Relaxed point defects in LuMoO3 (Pnma)

Each is one defect in a periodic cell, named by the atoms that it adds and removes. Nearby atoms may have rearranged, and its site needn't be the most stable one. Unless it was free, the lattice is the bulk crystal's, which may come from another functional.

One Lu vacancy (Lu15Mo16O48, net moment 1 μB), relaxed in r2SCAN:
79
Lattice="0 0 -10.6582 5.7533 7.6956 5.3291 0 -15.3911 0" pbc="T T T"
Mo 0.013 -15.352 -10.572
Mo 0.006 -11.576 -10.575
O 0.363 -9.609 -9.88
O 0.371 -1.918 -9.877
Lu 0.402 -5.774 -8.089
Mo 2.775 -11.578 -7.996
Mo 2.784 0.025 -8.001
O 2.531 1.911 -7.275
O 2.499 -5.774 -7.222
O 1.053 -8.094 -7.086
O 1.091 -3.386 -7.03
O 1.129 -10.852 -6.933
O 1.087 -0.663 -6.914
O 4.067 -8.266 -6.341
O 4.068 -3.305 -6.342
O 3.915 -0.486 -6.29
O 3.867 4.279 -6.246
Lu 2.446 -9.588 -5.472
Lu 2.466 -1.974 -5.468
Mo 0.003 -15.345 -5.395
Mo 5.721 0.015 -5.323
Lu 3.224 1.951 -5.28
Mo 5.71 3.853 -5.322
Lu 3.291 -5.76 -5.197
O 0.374 -9.619 -4.563
O 0.377 -1.886 -4.584
O 1.762 -7.177 -4.405
O 1.786 -4.308 -4.433
O 1.742 0.543 -4.359
O 1.728 -12.085 -4.319
O 4.546 -7.277 -3.816
O 4.557 -4.239 -3.796
O 4.611 0.563 -3.641
O 4.676 3.409 -3.554
O 3.221 -9.635 -3.437
O 3.244 -1.896 -3.442
Lu 0.392 -13.476 -2.813
Lu 0.352 -5.747 -2.772
Mo 2.871 -7.69 -2.71
Mo 2.863 -3.837 -2.712
Mo 2.842 0.01 -2.665
Mo 2.831 -11.543 -2.645
Lu 5.325 -1.905 -2.523
Lu 5.296 5.696 -2.541
O 2.45 -5.763 -1.957
O 2.438 1.924 -1.867
O 0.992 -11.032 -1.687
O 1.096 -8.187 -1.699
O 1.045 -3.389 -1.744
O 1.041 -0.55 -1.645
O 3.96 -8.185 -0.995
O 3.918 -3.401 -0.965
O 3.991 -0.584 -1.02
O 3.968 4.412 -0.986
O 5.295 1.934 -0.768
O 5.396 -5.839 -0.536
Lu 2.44 -9.613 -0.101
Lu 2.443 -1.919 -0.109
Lu 3.234 -5.731 0.042
Mo 5.737 -3.87 -0.014
Mo 5.722 0.003 -0.012
Mo 5.722 3.863 -0.01
Lu 3.256 1.94 0.145
O 1.847 -11.882 0.772
O 1.852 0.359 0.783
O 1.788 -7.17 0.947
O 1.751 -4.353 0.96
O 4.752 -7.335 1.71
O 4.597 -4.446 1.657
O 4.62 0.506 1.711
O 4.608 3.339 1.69
O 3.232 -9.62 1.912
O 3.26 -1.935 1.893
Mo 2.889 -7.689 2.647
Mo 2.878 -3.858 2.651
Lu 5.313 -1.861 2.785
Lu 5.311 5.762 2.753
O 5.366 -5.772 4.569
O 5.34 1.93 4.571
